Relaxed structures: R-3c CaCO3(10-14) on Pnma SrCO3(100)

1 cell of CaCO3(10-14) on 1 of SrCO3(100), with [1-210] along [010]; the film is strained by +4.5% and +2.0% in the plane and −0.9% along its normal. The learned potential PET-MAD placed the film on the substrate, for up to three pairs of terminations. DFT then relaxed up to 6 Å on each side of the interface, with the rest of the substrate held and the rest of the film rigid, and the same atoms of each slab alone.

The interface (26 C, 12 Ca, 78 O and 14 Sr atoms), relaxed in r2SCAN+rVV10:
130
Lattice="5.1074 0 0 0 8.4067 0 0 0 50.4" pbc="T T F"
O 1.284 0.847 6.554
C 1.281 2.13 6.558
O 0.17 2.785 6.596
O 2.39 2.788 6.623
Sr 3.832 0.879 7.397
Sr 1.275 4.828 7.569
C 3.829 6.287 8.32
O 2.715 6.925 8.267
O 4.944 6.925 8.272
O 3.829 4.999 8.354
O 0.165 1.539 9.474
O 2.392 1.537 9.482
C 1.279 2.176 9.49
O 1.28 3.463 9.593
Sr 1.278 7.726 10.312
Sr 3.831 3.511 10.459
O 2.716 5.749 11.324
O 4.945 5.747 11.327
C 3.831 6.395 11.324
O 3.831 7.677 11.255
C 1.277 2.027 12.404
O 0.158 2.678 12.405
O 2.395 2.678 12.405
O 1.277 0.739 12.466
Sr 1.277 4.907 13.317
Sr 3.831 0.703 13.398
O 3.831 4.942 14.249
C 3.831 6.231 14.311
O 2.712 6.881 14.31
O 4.949 6.881 14.31
O 0.158 1.526 15.363
O 2.395 1.526 15.363
C 1.277 2.176 15.361
O 1.277 3.465 15.423
Sr 1.277 7.703 16.274
Sr 3.831 3.5 16.355
O 3.831 7.668 17.206
O 2.712 5.729 17.267
O 4.949 5.729 17.267
C 3.831 6.379 17.268
C 1.277 2.027 18.318
O 0.158 2.678 18.32
O 2.395 2.678 18.32
O 1.277 0.739 18.381
Sr 1.277 4.907 19.231
Sr 3.831 0.703 19.312
O 3.831 4.942 20.163
C 3.831 6.231 20.225
O 2.712 6.881 20.224
O 4.949 6.881 20.224
O 0.158 1.55 21.296
O 2.388 1.545 21.293
C 1.274 2.193 21.299
O 1.277 3.476 21.37
Sr 1.281 7.711 22.175
Sr 3.822 3.523 22.303
O 3.85 7.674 23.032
O 4.93 5.723 23.097
C 3.831 6.39 23.15
O 2.703 5.773 23.246
O 1.321 0.791 24.269
C 1.319 2.077 24.295
O 0.198 2.717 24.309
O 2.427 2.727 24.359
Sr 3.916 0.687 25.095
Sr 1.18 4.988 25.214
O 4.817 6.843 25.787
O 3.595 4.995 26.12
C 3.715 6.286 26.097
O 2.69 7.046 26.329
O 4.735 1.1 27.422
O 0.998 4.928 27.815
O 1.673 1.795 28.064
C 0.388 1.822 28.177
Ca 3.146 4.007 28.327
Ca 2.988 8.121 28.432
C 0.522 5.902 28.497
O 4.358 6.048 28.66
O 4.929 2.579 29.058
O 1.315 6.733 29.098
O 2.451 4.134 30.551
O 3.802 8.388 30.578
O 1.816 0.777 31.202
C 3.103 0.807 31.279
Ca 0.532 2.868 31.26
C 3.089 4.959 31.315
Ca 0.512 7.042 31.269
O 4.376 4.94 31.366
O 3.702 1.655 32.039
O 2.427 5.813 32.025
O 1.207 3.21 33.463
O 4.949 7.412 33.461
Ca 3.078 1.875 34.259
C 0.543 3.981 34.258
O 4.357 3.977 34.256
Ca 3.076 6.083 34.262
C 0.503 8.183 34.26
O 1.799 8.183 34.261
O 4.948 0.545 35.061
O 1.2 4.754 35.055
O 2.396 2.261 36.448
O 3.761 6.466 36.45
Ca 0.522 0.932 37.249
C 3.057 3.032 37.247
O 4.352 3.032 37.248
Ca 0.524 5.131 37.246
O 1.803 7.233 37.243
C 3.096 7.237 37.245
O 2.394 3.801 38.048
O 3.753 8.01 38.042
O 1.171 1.183 39.482
O 4.987 5.384 39.481
C 0.518 2.021 40.208
O 4.339 2.015 40.219
C 0.531 6.223 40.207
O 1.817 6.22 40.22
Ca 3.09 4.128 40.254
Ca 3.064 8.329 40.252
O 1.167 2.873 40.93
O 4.988 7.076 40.927
O 2.447 0.186 42.486
O 3.721 4.397 42.481
Ca 0.544 3.151 43.108
Ca 0.509 7.353 43.105
C 3.073 1.092 43.193
O 4.376 1.058 43.226
O 1.789 5.261 43.223
C 3.092 5.297 43.194
O 2.418 1.979 43.812
O 3.747 6.178 43.822

The strained slab of R-3c CaCO3(10-14) alone (12 C, 12 Ca and 36 O atoms), relaxed in r2SCAN+rVV10:
60
Lattice="5.1074 0 0 0 8.4067 0 0 0 30.24" pbc="T T F"
O 4.952 0.812 7.066
O 1.184 5.011 7.068
C 0.502 1.694 7.691
O 1.806 1.728 7.657
C 0.526 5.896 7.69
O 4.33 5.932 7.656
Ca 3.054 3.838 7.777
Ca 3.083 8.042 7.775
O 4.984 2.596 8.404
O 1.153 6.8 8.4
O 2.425 4.115 9.954
O 3.712 8.316 9.953
Ca 0.501 2.862 10.629
Ca 0.531 7.065 10.626
O 1.775 0.769 10.66
C 3.062 0.764 10.672
C 3.077 4.969 10.674
O 4.364 4.973 10.659
O 3.715 1.606 11.396
O 2.425 5.812 11.398
O 1.2 3.195 12.83
O 4.943 7.396 12.828
Ca 3.071 1.859 13.626
C 0.536 3.965 13.625
O 4.35 3.961 13.623
Ca 3.069 6.067 13.629
C 0.497 8.167 13.627
O 1.792 8.167 13.627
O 4.941 0.529 14.427
O 1.193 4.738 14.422
O 2.389 2.245 15.815
O 3.754 6.451 15.817
Ca 0.515 0.916 16.616
C 3.05 3.016 16.614
O 4.346 3.016 16.614
Ca 0.517 5.115 16.613
O 1.797 7.218 16.61
C 3.09 7.221 16.612
O 2.388 3.786 17.414
O 3.747 7.994 17.409
O 1.164 1.167 18.849
O 4.981 5.369 18.848
C 0.511 2.005 19.575
O 4.332 1.999 19.586
Ca 3.084 4.112 19.621
C 0.524 6.207 19.574
O 1.81 6.204 19.587
Ca 3.058 8.313 19.619
O 1.16 2.857 20.297
O 4.981 7.06 20.294
O 3.714 4.382 21.848
O 2.44 0.171 21.853
Ca 0.537 3.135 22.475
Ca 0.502 7.337 22.472
O 4.37 1.042 22.593
C 3.067 1.077 22.56
O 1.782 5.246 22.59
C 3.085 5.281 22.561
O 2.411 1.963 23.178
O 3.74 6.162 23.189
